Relaxed point defects in CuCd2GaS4 (I-42m)

Each is one defect in a periodic cell, named by the atoms that it adds and removes. Nearby atoms may have rearranged, and its site needn't be the most stable one. Unless it was free, the lattice is the bulk crystal's, which may come from another functional.

One S vacancy (Cd12Cu6Ga6S23, charge +2), relaxed in r2SCAN:
47
Lattice="2.7785 -8.3355 -5.6473 2.7785 8.3355 -5.6473 8.3355 -2.7785 5.6473" pbc="T T T"
Cd 5.597 -2.832 -8.508
S 4.113 -1.432 -6.978
S 6.949 -4.204 -6.926
S 9.667 -1.376 -6.887
S 4.202 4.106 -6.877
Ga 5.571 -5.547 -5.69
Cu 8.306 -2.836 -5.683
Cu 2.77 -2.782 -5.629
Ga 5.14 -0.405 -5.313
S 6.94 -1.38 -4.46
S 12.452 -1.394 -4.463
S 4.167 6.899 -4.473
S 7.002 -6.831 -4.439
S 9.744 -4.155 -4.444
S 4.299 -4.091 -4.436
S 9.722 1.344 -4.417
S 4.145 1.365 -4.428
S 6.907 4.148 -4.417
Cd 5.912 -8.602 -3.191
Cd 2.518 -5.199 -3.2
Cd 8.424 -5.524 -2.806
Cd 11.048 -2.721 -2.846
Cd 8.305 0.017 -2.8
Cd 5.586 2.717 -2.813
Cd 11.086 2.774 -2.797
Cd 8.348 5.511 -2.797
Cd 5.629 -2.772 -2.732
Cd 2.721 0.017 -2.746
S 9.719 -6.963 -1.209
S 7.063 -4.125 -1.218
S 4.168 -1.392 -1.22
S 9.699 -1.381 -1.225
S 1.374 1.431 -1.191
S 6.957 1.384 -1.203
S 9.717 4.146 -1.202
Ga 8.305 -8.335 -0.061
Ga 2.797 -2.806 -0.053
Cu 5.56 -0.008 0.032
Cu 11.068 -0.003 -0.014
Ga 8.333 2.772 0.012
Ga 8.38 -2.745 0.051
Cu 5.925 -5.194 0.375
S 9.708 1.395 1.228
S 9.729 -4.162 1.274
S 6.952 -1.412 1.263
Cd 8.334 0.009 2.818
Cu 8.329 -2.78 5.639

One S vacancy (Cd12Cu6Ga6S23, charge -2), relaxed in r2SCAN:
47
Lattice="2.7785 -8.3355 -5.6473 2.7785 8.3355 -5.6473 8.3355 -2.7785 5.6473" pbc="T T T"
Cd 5.522 -2.715 -8.474
Cd 5.954 2.367 -8.418
Cd 7.845 0.46 -8.336
S 9.54 -1.208 -7.019
S 4.34 3.999 -6.975
S 6.923 -4.164 -6.902
S 4.185 -1.357 -6.875
Ga 5.907 0.246 -5.781
Cu 8.359 -2.746 -5.695
Ga 11.035 -0.026 -5.711
Ga 5.53 5.498 -5.673
Ga 5.559 -5.522 -5.636
Cu 13.87 -2.802 -5.625
Cu 2.845 2.783 -5.638
S 6.908 -6.965 -4.451
S 4.114 -4.175 -4.477
S 9.754 -4.174 -4.479
S 12.42 -1.347 -4.464
S 9.694 1.334 -4.388
S 4.113 1.352 -4.369
S 6.907 4.139 -4.38
S 4.213 6.906 -4.439
S 6.966 -1.53 -4.34
Cd 8.324 -5.578 -2.913
Cd 5.5 -2.846 -2.857
Cd 11.158 -2.812 -2.83
Cd 8.286 -0.118 -2.812
Cd 2.776 0.003 -2.786
Cd 5.467 2.706 -2.817
Cd 11.175 2.651 -2.782
Cd 8.228 5.626 -2.786
S 9.663 -6.956 -1.259
S 9.708 4.146 -1.299
S 7.02 -4.141 -1.239
S 4.155 -1.455 -1.222
S 9.744 -1.418 -1.202
S 1.38 1.41 -1.202
S 6.971 1.387 -1.247
Cu 11.107 -5.51 -0.048
Ga 8.375 -2.778 0.029
Cu 5.555 -0.011 0.001
Ga 8.349 2.772 -0.032
Cu 5.863 -5.256 0.326
S 9.728 1.401 1.191
S 9.7 -4.192 1.272
S 6.96 -1.416 1.253
Cd 8.359 0.019 2.826

One S vacancy (Cd12Cu6Ga6S23, charge +1, atomic moments summing to 0.5 μB), relaxed in r2SCAN:
47
Lattice="2.7785 -8.3355 -5.6473 2.7785 8.3355 -5.6473 8.3355 -2.7785 5.6473" pbc="T T T"
Cd 5.519 -2.801 -8.454
S 6.935 -4.194 -6.903
S 4.12 -1.432 -6.884
S 9.669 -1.378 -6.878
S 4.197 4.114 -6.865
Ga 5.573 0.024 -5.785
Ga 5.564 -5.557 -5.683
Cu 2.762 -2.803 -5.615
Cu 8.288 -2.808 -5.635
Cu 2.767 2.75 -5.613
S 6.926 -1.364 -4.466
S 4.145 6.88 -4.451
S 6.963 -6.873 -4.409
S 4.244 -4.157 -4.411
S 9.731 -4.176 -4.44
S 12.434 -1.411 -4.448
S 4.179 1.346 -4.447
S 9.714 1.347 -4.408
S 6.908 4.153 -4.399
Cd 5.758 -8.531 -3.07
Cd 2.592 -5.368 -3.057
Cd 8.388 -5.527 -2.797
Cd 11.082 -2.807 -2.802
Cd 5.59 -2.713 -2.812
Cd 2.789 0.005 -2.819
Cd 8.287 -0.042 -2.817
Cd 5.524 2.708 -2.827
Cd 11.093 2.765 -2.796
Cd 8.341 5.525 -2.796
S 9.713 -6.974 -1.217
S 7.018 -4.091 -1.242
S 4.16 -1.396 -1.207
S 9.718 -1.387 -1.224
S 1.401 1.395 -1.211
S 6.95 1.385 -1.224
S 9.708 4.137 -1.206
Ga 8.301 -8.332 -0.044
Ga 2.798 -2.804 -0.033
Ga 8.378 -2.747 0.034
Cu 5.56 0.003 0.033
Ga 8.319 2.755 0.01
Cu 11.107 5.554 -0.007
Cu 5.905 -5.206 0.351
S 9.704 1.387 1.226
S 9.709 -4.169 1.267
S 6.952 -1.414 1.259
Cd 8.346 -0.01 2.828

One S vacancy (Cd12Cu6Ga6S23, charge -1, atomic moments summing to 0.7 μB), relaxed in r2SCAN:
47
Lattice="2.7785 -8.3355 -5.6473 2.7785 8.3355 -5.6473 8.3355 -2.7785 5.6473" pbc="T T T"
Cu 5.553 -0.008 -11.276
Cd 5.548 -2.779 -8.505
Cd 5.909 2.378 -8.297
Cd 7.848 0.387 -8.22
S 9.582 -1.218 -6.971
S 4.344 4.056 -6.953
S 6.921 -4.199 -6.888
S 4.13 -1.442 -6.909
Ga 5.701 0.072 -5.901
Cu 8.344 -2.746 -5.693
Ga 11.073 -0.021 -5.674
Cu 2.854 2.78 -5.673
Ga 5.557 5.543 -5.66
Ga 5.553 -5.557 -5.619
S 9.727 -4.193 -4.475
S 4.207 1.337 -4.472
S 6.842 -6.995 -4.369
S 4.119 -4.235 -4.405
S 6.924 -1.414 -4.444
S 12.467 -1.349 -4.42
S 9.713 1.364 -4.393
S 6.93 4.161 -4.391
S 4.216 6.931 -4.409
Cd 8.322 -5.604 -2.895
Cd 5.509 -2.783 -2.893
Cd 11.12 -2.812 -2.858
Cd 8.273 -0.065 -2.829
Cd 2.82 0.019 -2.839
Cd 5.502 2.717 -2.839
Cd 11.182 2.697 -2.78
Cd 8.255 5.632 -2.779
S 7.028 -4.093 -1.287
S 9.708 4.152 -1.276
S 9.678 -6.967 -1.244
S 4.169 -1.418 -1.228
S 9.737 -1.395 -1.243
S 1.408 1.396 -1.235
S 6.94 1.383 -1.229
Cu 11.097 -5.579 0.006
Ga 8.379 -2.753 0.009
Cu 5.525 0.011 0.046
Ga 8.343 2.768 -0.033
Cu 5.908 -5.208 0.306
S 6.965 -1.411 1.248
S 9.724 1.379 1.177
S 9.709 -4.163 1.255
Cd 8.357 0.01 2.825

One Cd vacancy (Cd11Cu6Ga6S24, charge -2), relaxed in r2SCAN:
47
Lattice="2.7785 -8.3355 -5.6473 2.7785 8.3355 -5.6473 8.3355 -2.7785 5.6473" pbc="T T T"
Cd 5.561 -2.735 -8.473
Cd 8.224 0.119 -8.422
S 6.924 -4.179 -6.883
S 4.176 -1.367 -6.865
S 9.716 -1.338 -6.903
S 6.787 1.484 -6.947
S 4.319 4.077 -6.943
Cu 8.334 -2.763 -5.65
Ga 5.624 0.04 -5.702
Cu 8.28 2.714 -5.701
Cu 2.856 2.819 -5.687
Ga 5.497 5.503 -5.687
Ga 5.492 -5.5 -5.603
Cu 2.824 -2.832 -5.602
Cu 13.846 -2.717 -5.607
Ga 11.155 -0.054 -5.603
S 6.913 -6.924 -4.428
S 4.059 -4.331 -4.356
S 9.766 -4.151 -4.395
S 6.899 -1.4 -4.388
S 12.593 -1.233 -4.36
S 4.191 1.351 -4.41
S 9.736 1.375 -4.425
S 6.933 4.183 -4.407
S 4.19 6.954 -4.43
Cd 5.427 -2.889 -2.896
Cd 11.25 -2.671 -2.878
Cd 8.319 -5.553 -2.833
Cd 2.789 -0.028 -2.824
Cd 8.351 -0.022 -2.838
Cd 11.205 2.647 -2.769
Cd 5.549 2.777 -2.839
Cd 8.321 5.558 -2.809
S 1.415 1.399 -1.25
S 9.695 -6.956 -1.245
S 6.936 -4.147 -1.237
S 4.156 -1.426 -1.223
S 9.733 -1.41 -1.223
S 6.973 1.408 -1.232
S 9.735 4.138 -1.25
Ga 8.345 -2.798 -0.014
Cu 5.548 -0.001 -0.002
Ga 8.346 2.803 0.004
S 9.699 -4.181 1.234
S 6.972 -1.407 1.232
S 9.721 1.41 1.226
Cd 8.339 0.012 2.835

One Ga vacancy (Cd12Cu6Ga5S24, charge -3), relaxed in r2SCAN:
47
Lattice="2.7785 -8.3355 -5.6473 2.7785 8.3355 -5.6473 8.3355 -2.7785 5.6473" pbc="T T T"
Cu 5.541 -0.007 -11.251
Cd 5.473 -2.706 -8.381
Cd 8.267 0.1 -8.4
Cd 5.672 2.704 -8.388
S 6.943 -4.194 -6.885
S 9.727 -1.394 -6.879
S 4.197 4.193 -6.874
S 4.156 -1.394 -6.828
S 6.956 1.381 -6.815
Ga 5.552 -5.53 -5.65
Cu 8.301 -2.778 -5.572
Ga 11.084 -0.031 -5.622
Cu 2.812 2.788 -5.564
S 6.918 -1.384 -4.481
S 4.182 1.375 -4.481
S 6.937 -6.947 -4.445
S 4.147 -4.192 -4.429
S 9.743 -4.191 -4.425
S 12.469 -1.367 -4.37
S 9.74 1.371 -4.395
S 6.947 4.191 -4.408
S 4.197 6.922 -4.383
Cd 5.634 -2.728 -2.922
Cd 8.265 -0.138 -2.903
Cd 2.866 0.099 -2.892
Cd 5.45 2.711 -2.911
Cd 8.311 -5.543 -2.835
Cd 11.13 2.761 -2.821
Cd 11.171 -2.871 -2.739
S 4.151 -1.42 -1.259
S 6.981 1.416 -1.288
S 9.659 -7.002 -1.246
S 6.981 -4.121 -1.223
S 9.728 -1.368 -1.222
S 1.394 1.384 -1.211
S 9.707 4.152 -1.229
Cu 5.567 -5.564 -0.074
Cu 11.086 -5.558 -0.099
Cu 5.576 0.001 -0.06
Ga 2.789 -2.768 0.009
Ga 8.387 -2.768 -0.014
Ga 8.312 2.761 -0.001
S 6.98 -1.393 1.227
S 9.709 1.424 1.224
S 9.711 -4.157 1.252
Cd 5.55 -2.764 2.821
Cd 8.37 0.012 2.829

One interstitial S atom (Cd12Cu6Ga6S25, charge -2), loosely relaxed in r2SCAN:
49
Lattice="2.7785 -8.3355 -5.6473 2.7785 8.3355 -5.6473 8.3355 -2.7785 5.6473" pbc="T T T"
Cd 5.339 -2.878 -8.727
S 6.736 -4.109 -7.029
S 4.363 4.172 -6.997
S 9.647 -1.276 -6.934
S 6.98 1.419 -6.817
S 4.311 -1.263 -6.748
Cu 8 -2.521 -5.9
Cu 3.12 2.511 -5.922
Ga 5.539 -5.538 -5.706
Cu 13.853 -2.769 -5.664
Cu 8.362 2.793 -5.564
Ga 11.006 -0.053 -5.512
Ga 5.611 0.043 -5.539
S 9.319 -3.922 -4.826
S 6.909 -6.889 -4.444
S 4.181 -4.197 -4.431
S 6.964 4.234 -4.353
S 4.168 6.925 -4.449
S 12.398 -1.492 -4.341
S 6.947 -1.309 -4.29
S 4.276 1.418 -4.312
S 9.661 1.353 -4.259
S 11.067 -5.641 -3.093
Cd 10.931 -3.046 -2.97
Cd 5.494 -8.262 -2.88
Cd 2.833 -5.695 -2.909
Cd 8.439 -5.49 -2.892
Cd 5.574 -2.832 -2.82
Cd 2.778 0.02 -2.831
Cd 11.08 2.772 -2.718
Cd 5.602 2.863 -2.705
Cd 8.358 5.615 -2.708
Cd 8.347 -0.026 -2.603
S 9.77 -1.603 -1.274
S 1.356 1.414 -1.256
S 6.977 -4.197 -1.206
S 4.174 -1.401 -1.238
S 9.566 -7.115 -1.053
S 6.925 1.417 -1.133
S 9.649 4.123 -1.147
Cu 11.09 -5.572 -0.022
Ga 2.812 -2.774 0.006
Ga 8.337 -2.817 0.036
Cu 5.54 -0.021 0.024
Ga 8.27 2.759 0.242
S 10.011 1.059 0.722
S 9.692 -4.189 1.29
S 6.975 -1.414 1.262
Cd 8.505 0.109 2.663

One interstitial S atom (Cd12Cu6Ga6S25, charge -1, atomic moments summing to 0.8 μB), loosely relaxed in r2SCAN:
49
Lattice="2.7785 -8.3355 -5.6473 2.7785 8.3355 -5.6473 8.3355 -2.7785 5.6473" pbc="T T T"
Cd 5.389 -2.857 -8.666
S 6.781 -4.132 -6.983
S 4.301 4.169 -6.966
S 9.671 -1.298 -6.92
S 4.275 -1.299 -6.779
S 6.96 1.402 -6.831
Cu 8.004 -2.516 -5.875
Cu 3.096 2.493 -5.898
Ga 5.542 -5.548 -5.67
Cu 13.87 -2.773 -5.649
Ga 5.591 0.026 -5.571
Cu 8.354 2.784 -5.595
Ga 5.572 5.551 -5.627
Ga 11.043 -0.036 -5.539
S 9.312 -3.871 -4.742
S 6.923 -6.902 -4.428
S 4.178 -4.191 -4.419
S 12.424 -1.463 -4.361
S 6.955 4.208 -4.371
S 4.167 6.923 -4.432
S 6.912 -1.302 -4.295
S 4.273 1.375 -4.311
S 9.68 1.359 -4.305
S 11.083 -5.627 -3.288
Cd 5.504 -8.277 -2.868
Cd 2.82 -5.662 -2.887
Cd 8.414 -5.495 -2.88
Cd 10.984 -2.988 -2.942
Cd 5.56 -2.831 -2.803
Cd 2.767 0.006 -2.807
Cd 11.081 2.776 -2.757
Cd 8.351 -0.007 -2.662
Cd 5.595 2.847 -2.733
Cd 8.343 5.594 -2.744
S 9.751 -1.556 -1.267
S 6.976 -4.187 -1.203
S 4.157 -1.414 -1.222
S 1.369 1.412 -1.233
S 9.663 4.129 -1.157
S 9.606 -7.072 -1.096
S 6.929 1.408 -1.146
Cu 11.097 -5.559 -0.008
Ga 8.331 -2.806 0.04
Cu 5.534 -0.029 0.029
Ga 8.279 2.771 0.124
S 10.049 1.013 0.851
S 9.696 -4.177 1.281
S 6.968 -1.411 1.262
Cd 8.444 0.08 2.727

One interstitial Cd atom (Cd13Cu6Ga6S24, charge +2), relaxed in r2SCAN:
49
Lattice="2.7785 -8.3355 -5.6473 2.7785 8.3355 -5.6473 8.3355 -2.7785 5.6473" pbc="T T T"
Cd 5.578 2.765 -8.453
Cd 5.581 -2.803 -8.42
Cd 8.286 -0.121 -8.361
S 4.201 -1.394 -6.868
S 6.952 1.373 -6.869
S 4.103 4.104 -6.899
S 7.003 -4.189 -6.836
S 9.773 -1.411 -6.818
Ga 5.582 -0.009 -5.664
Ga 5.445 5.471 -5.685
Ga 5.596 -5.514 -5.642
Cu 2.813 -2.783 -5.649
Cu 8.398 -2.808 -5.595
Cu 8.324 2.765 -5.642
Cu 2.913 -8.221 -5.543
S 9.784 1.387 -4.48
S 6.919 4.199 -4.47
S 9.818 -4.261 -4.44
S 4.187 -4.206 -4.421
S 6.942 -1.395 -4.43
S 12.507 -1.384 -4.385
S 4.192 1.359 -4.444
S 4.181 6.897 -4.394
S 6.926 -6.949 -4.308
Cd 5.553 -2.773 -2.877
Cd 8.456 -0.091 -2.946
Cd 2.757 0.016 -2.904
Cd 5.482 2.832 -2.915
Cd 11.146 -2.788 -2.791
Cd 8.251 5.506 -2.798
Cd 8.328 -5.465 -2.646
S 7.422 1.822 -1.599
S 3.992 -1.525 -1.332
S 10.001 4.407 -1.337
S 9.757 -6.961 -1.226
S 6.885 -4.098 -1.195
S 9.708 -1.403 -1.227
S 1.526 1.398 -1.198
Ga 8.71 3.087 -0.112
Ga 8.386 -8.348 0.014
Ga 8.35 -2.787 -0.044
Cu 11.086 -0.03 0.021
Cu 4.931 -0.667 0.458
Cd 6.678 1.184 0.652
S 9.715 -4.148 1.173
S 9.706 1.44 1.198
S 6.972 -1.387 1.28
Cd 8.386 -5.585 2.758
Cd 8.462 -0.008 2.954

One interstitial Ga atom (Cd12Cu6Ga7S24, charge +3), loosely relaxed in r2SCAN:
49
Lattice="2.7785 -8.3355 -5.6473 2.7785 8.3355 -5.6473 8.3355 -2.7785 5.6473" pbc="T T T"
Cd 5.731 -2.702 -8.278
S 7.026 -4.268 -6.855
S 4.111 -1.387 -6.893
S 9.686 -1.282 -6.861
S 6.907 1.381 -6.881
S 4.187 4.183 -6.845
Cu 8.313 -2.722 -5.691
Ga 5.517 0.01 -5.715
Cu 8.316 2.736 -5.664
Cu 2.793 2.779 -5.67
Cu 2.783 -8.291 -5.607
Ga 5.606 -5.598 -5.606
Cu 2.815 -2.83 -5.628
Ga 5.554 5.568 -5.624
S 6.813 -1.434 -4.49
S 4.108 1.327 -4.461
S 6.979 -6.975 -4.404
S 4.223 -4.211 -4.439
S 9.681 -4.07 -4.404
S 12.527 -1.282 -4.441
S 9.777 1.452 -4.428
S 6.989 4.198 -4.432
S 4.13 6.906 -4.409
Cd 8.314 -0.039 -3.17
Cd 11.3 -2.809 -2.967
Cd 5.422 2.849 -3.032
Cd 5.502 -8.299 -2.862
Cd 8.33 -5.56 -2.856
Cd 2.805 -5.504 -2.809
Cd 5.518 -2.805 -2.816
Cd 2.815 -0.052 -2.803
Cd 11.128 2.764 -2.766
Cd 8.156 5.549 -2.709
S 6.913 -4.22 -1.258
S 9.592 -1.429 -1.254
S 7.072 1.427 -1.254
S 9.75 4.265 -1.253
S 9.679 -6.883 -1.207
S 4.178 -1.427 -1.202
S 1.495 1.324 -1.173
Ga 8.331 -8.29 -0.004
Ga 8.35 -3.064 0.006
Cu 5.541 -0.024 0.003
Ga 8.345 0.008 -0.006
Ga 8.323 3.047 -0.009
S 7.103 -1.432 1.249
S 9.589 1.449 1.247
S 9.774 -4.241 1.271
Cd 8.362 -0.018 3.158

One interstitial Ga atom (Cd12Cu6Ga7S24, charge +1), relaxed in r2SCAN:
49
Lattice="2.7785 -8.3355 -5.6473 2.7785 8.3355 -5.6473 8.3355 -2.7785 5.6473" pbc="T T T"
Cd 5.555 -2.747 -8.511
Cd 8.184 0.008 -8.437
S 6.913 -4.144 -6.914
S 4.195 -1.367 -6.897
S 4.188 4.183 -6.866
S 9.693 -1.414 -6.804
S 6.904 1.399 -6.836
Ga 5.463 -5.443 -5.719
Cu 2.791 2.758 -5.668
Cu 8.283 -2.81 -5.607
Cu 2.824 -2.74 -5.641
Ga 5.537 -0.005 -5.625
Ga 11.111 0.014 -5.564
Cu 8.33 2.772 -5.627
S 6.795 -6.8 -4.439
S 9.769 -4.169 -4.441
S 4.153 -4.129 -4.406
S 6.919 -1.375 -4.4
S 12.526 -1.36 -4.423
S 4.159 1.368 -4.411
S 9.72 1.384 -4.389
S 6.911 4.161 -4.411
S 4.181 6.95 -4.449
Ga 8.311 -8.357 -3.042
Cd 11.16 -2.772 -2.855
Cd 2.786 -5.534 -2.815
Cd 8.333 -5.42 -2.845
Cd 5.56 -2.766 -2.798
Cd 2.795 -0.009 -2.804
Cd 8.323 -0.019 -2.799
Cd 5.528 2.756 -2.815
Cd 8.341 5.412 -2.804
S 9.752 -1.423 -1.264
S 9.738 -6.918 -1.199
S 6.947 -4.175 -1.217
S 4.167 -1.395 -1.196
S 1.389 1.407 -1.241
S 6.943 1.395 -1.213
S 9.741 4.131 -1.209
Ga 8.451 -2.873 -0.066
Ga 2.783 -2.779 0.001
Cu 5.54 0.024 0.042
Ga 8.337 2.761 -0.012
S 9.762 -4.194 1.241
S 7.081 -1.533 1.194
S 9.737 1.406 1.194
Cd 8.358 -5.569 2.825
Cd 8.455 0.005 2.79
Cu 8.336 -2.765 5.635

One interstitial Ga atom (Cd12Cu6Ga7S24, charge +2, atomic moments summing to 0.8 μB), relaxed in r2SCAN:
49
Lattice="2.7785 -8.3355 -5.6473 2.7785 8.3355 -5.6473 8.3355 -2.7785 5.6473" pbc="T T T"
Cd 5.564 -2.76 -8.499
Cd 8.087 0.038 -8.477
S 6.935 -4.168 -6.914
S 4.19 -1.373 -6.911
S 9.766 -1.331 -6.922
S 4.189 4.18 -6.864
S 6.893 1.413 -6.83
Ga 5.498 -5.464 -5.715
Cu 2.793 -2.754 -5.668
Cu 8.31 -2.769 -5.661
Cu 2.793 2.763 -5.665
Ga 5.525 -0.001 -5.638
Cu 8.332 2.778 -5.634
Ga 11.107 0.025 -5.507
S 9.788 -4.101 -4.48
S 4.175 6.92 -4.462
S 6.847 -6.826 -4.363
S 4.144 -4.147 -4.447
S 6.947 -1.361 -4.444
S 12.528 -1.353 -4.419
S 4.145 1.351 -4.417
S 9.706 1.393 -4.383
S 6.89 4.129 -4.419
Ga 8.329 -8.338 -2.953
Cd 8.324 -5.283 -2.872
Cd 5.546 -2.739 -2.857
Cd 2.786 -5.518 -2.809
Cd 11.154 -2.741 -2.826
Cd 2.806 -0.061 -2.826
Cd 8.297 -0.008 -2.79
Cd 5.524 2.712 -2.819
Cd 11.133 2.757 -2.804
Cd 8.348 5.305 -2.825
S 9.672 -6.972 -1.299
S 6.91 -4.129 -1.212
S 4.196 -1.393 -1.185
S 9.724 -1.4 -1.242
S 1.439 1.354 -1.206
S 6.921 1.377 -1.178
S 9.745 4.119 -1.187
Ga 8.421 -2.848 -0.063
Cu 11.109 -11.109 0.002
Ga 2.799 -2.787 -0.014
Ga 8.327 2.753 -0.006
Cu 5.559 -0.008 0.153
S 9.724 -4.213 1.214
S 9.743 1.416 1.196
S 7.051 -1.505 1.292
Cd 8.575 -0.031 2.806

S in place of one Cu atom (Cd12Cu5Ga6S25, charge +1), relaxed in r2SCAN:
48
Lattice="2.7785 -8.3355 -5.6473 2.7785 8.3355 -5.6473 8.3355 -2.7785 5.6473" pbc="T T T"
Cd 5.498 -2.798 -8.517
S 6.966 -4.139 -6.93
S 4.173 -1.36 -6.932
S 9.753 -1.373 -6.906
S 6.909 1.359 -6.895
S 4.141 4.133 -6.865
Cu 8.349 -2.75 -5.681
Ga 5.532 -0.007 -5.66
Cu 8.32 2.753 -5.678
Ga 5.613 5.406 -5.695
Ga 5.694 -5.405 -5.543
S 3.251 -7.81 -5.275
S 9.732 -4.188 -4.474
S 6.93 -1.373 -4.46
S 6.965 -6.906 -4.399
S 4.203 -4.103 -4.421
S 12.381 -1.124 -4.371
S 4.126 1.336 -4.408
S 9.676 1.392 -4.437
S 6.946 4.079 -4.418
S 4.382 6.782 -4.361
Cd 11.1 -2.802 -2.894
Cd 2.792 -0.164 -2.892
Cd 5.597 -8.294 -2.805
Cd 2.857 -5.466 -2.789
Cd 8.373 -5.502 -2.829
Cd 5.599 -2.723 -2.816
Cd 8.32 -0.025 -2.838
Cd 5.546 2.705 -2.826
Cd 11.052 2.738 -2.797
Cd 8.314 5.45 -2.79
S 6.938 -4.168 -1.253
S 9.699 -1.444 -1.261
S 9.729 -6.932 -1.244
S 4.129 -1.432 -1.212
S 6.882 1.288 -1.229
S 9.604 4.009 -1.232
S 1.487 1.512 -1.149
Ga 8.238 -8.232 -0.091
Cu 11.123 -5.51 -0.029
Ga 8.321 -2.809 -0.028
Cu 5.522 -0.064 0.038
Cu 11.067 -0.054 0
Ga 8.261 2.676 -0.044
S 9.651 -4.214 1.22
S 6.908 -1.497 1.23
S 9.669 1.333 1.238
Cd 8.176 -0.002 2.743

S in place of one Cd atom (Cd11Cu6Ga6S25, charge +2), loosely relaxed in r2SCAN:
48
Lattice="2.7785 -8.3355 -5.6473 2.7785 8.3355 -5.6473 8.3355 -2.7785 5.6473" pbc="T T T"
Cd 5.574 -2.783 -8.478
S 5.573 2.793 -7.865
S 6.945 -4.162 -6.9
S 4.167 -1.341 -6.931
S 9.667 -1.32 -6.934
S 6.826 1.531 -6.746
S 4.302 4 -6.732
Ga 5.528 -5.514 -5.687
Cu 8.353 -2.779 -5.704
Ga 5.433 -0.071 -5.538
S 6.917 -6.885 -4.459
S 4.117 -4.16 -4.539
S 9.759 -4.16 -4.468
S 6.933 -1.385 -4.457
S 12.519 -1.382 -4.547
S 4.186 6.925 -4.458
S 9.717 1.326 -4.448
S 4.138 1.351 -4.347
S 7.004 4.174 -4.33
Cd 5.551 -8.259 -2.905
Cd 8.354 -5.526 -2.873
Cd 5.513 -2.869 -2.913
Cd 11.144 -2.695 -2.923
Cd 2.732 -0.059 -2.776
Cd 8.31 -0.035 -2.812
Cd 5.555 2.762 -2.797
S 9.706 -6.947 -1.286
S 6.954 -4.151 -1.272
S 9.708 -1.441 -1.251
S 1.398 1.411 -1.261
S 9.788 4.083 -1.255
S 4.198 -1.438 -1.247
S 6.963 1.384 -1.229
Ga 8.354 -8.349 -0.059
Cu 11.133 -5.543 -0.077
Cu 5.603 -5.528 0.022
Ga 8.312 -2.79 -0.009
Cu 11.062 -0.071 0.033
Cu 5.546 0.004 -0.01
Ga 8.338 2.766 -0.016
Ga 2.936 -2.731 0.118
S 9.715 -4.181 1.202
S 6.954 -1.407 1.219
S 9.743 1.41 1.204
Cd 8.34 -5.621 2.739
Cd 8.346 0.002 2.786
Cd 5.62 -2.737 2.896
Cu 8.316 -2.775 5.597

S in place of one Cd atom (Cd11Cu6Ga6S25, charge +1, atomic moments summing to 0.8 μB), loosely relaxed in r2SCAN:
48
Lattice="2.7785 -8.3355 -5.6473 2.7785 8.3355 -5.6473 8.3355 -2.7785 5.6473" pbc="T T T"
Cd 5.574 -2.771 -8.474
S 5.589 2.81 -7.793
S 9.646 -1.301 -6.951
S 6.959 -4.166 -6.922
S 4.16 -1.323 -6.949
S 6.847 1.525 -6.691
S 4.283 4.016 -6.673
Ga 5.531 -5.506 -5.709
Cu 8.347 -2.772 -5.701
Ga 5.452 -0.073 -5.558
S 4.119 -4.178 -4.569
S 12.53 -1.355 -4.583
S 6.916 -6.883 -4.47
S 9.768 -4.148 -4.471
S 4.18 6.95 -4.452
S 6.924 -1.396 -4.44
S 4.142 1.339 -4.352
S 9.742 1.315 -4.424
S 6.998 4.19 -4.323
Cd 11.175 -2.657 -2.954
Cd 5.522 -8.221 -2.899
Cd 8.348 -5.514 -2.891
Cd 5.485 -2.901 -2.924
Cd 11.16 2.673 -2.877
Cd 2.741 -0.071 -2.788
Cd 8.313 -0.043 -2.813
Cd 5.569 2.749 -2.809
S 9.686 -6.938 -1.303
S 6.948 -4.16 -1.268
S 9.711 -1.452 -1.252
S 1.408 1.407 -1.281
S 9.782 4.064 -1.274
S 4.198 -1.447 -1.249
S 6.966 1.377 -1.225
Ga 8.348 -8.356 -0.074
Cu 11.131 -5.542 -0.093
Ga 8.314 -2.804 -0.012
Cu 5.545 -0.004 -0.004
Ga 8.337 2.767 -0.016
Cu 5.628 -5.526 0.064
Ga 2.915 -2.728 0.114
Cu 11.036 -0.08 0.05
S 9.709 -4.196 1.209
S 6.96 -1.414 1.219
S 9.727 1.415 1.221
Cd 8.334 0.003 2.793
Cd 5.612 -2.732 2.904
Cu 8.313 -2.776 5.568

S in place of one Ga atom (Cd12Cu6Ga5S25, charge +1), loosely relaxed in r2SCAN:
48
Lattice="2.7785 -8.3355 -5.6473 2.7785 8.3355 -5.6473 8.3355 -2.7785 5.6473" pbc="T T T"
Cd 5.582 -2.78 -8.457
Cd 8.361 -0.012 -8.45
Cd 5.564 2.775 -8.425
S 6.933 -4.228 -6.893
S 9.768 -1.379 -6.857
S 4.192 4.225 -6.884
S 4.132 -1.45 -6.782
S 7.021 1.43 -6.806
Cu 8.434 -2.916 -5.689
Ga 5.553 -5.589 -5.646
Cu 13.887 -2.785 -5.64
S 5.555 -0.028 -5.581
Ga 11.133 -0.017 -5.606
S 7.066 -1.516 -4.536
S 3.999 1.5 -4.521
S 6.934 -6.95 -4.414
S 4.193 -4.213 -4.396
S 9.779 -4.226 -4.379
S 12.513 -1.39 -4.373
S 9.75 1.367 -4.403
S 6.922 4.2 -4.418
S 4.184 6.95 -4.398
Cd 5.572 -2.761 -2.859
Cd 8.313 -0.022 -2.859
Cd 5.52 2.746 -2.897
Cd 8.33 -5.59 -2.818
Cd 11.125 -2.78 -2.792
Cd 2.767 0.024 -2.839
S 6.968 -4.138 -1.261
S 4.165 -1.38 -1.268
S 6.939 1.397 -1.279
S 9.708 -6.987 -1.223
S 9.684 -1.405 -1.241
S 1.39 1.389 -1.224
S 9.707 4.159 -1.227
Cu 11.084 -5.613 0.035
Cu 5.6 -5.509 0.007
Ga 8.319 -2.771 0.007
Ga 2.791 -2.74 -0.004
Cu 5.553 0.01 -0.016
Cu 11.008 0.128 -0.048
Ga 8.326 2.767 -0.038
S 9.695 -4.143 1.23
S 6.947 -1.393 1.219
S 9.67 1.443 1.264
Cd 8.323 -5.537 2.823
Cd 5.568 -2.777 2.82
Cd 8.33 -0.028 2.822
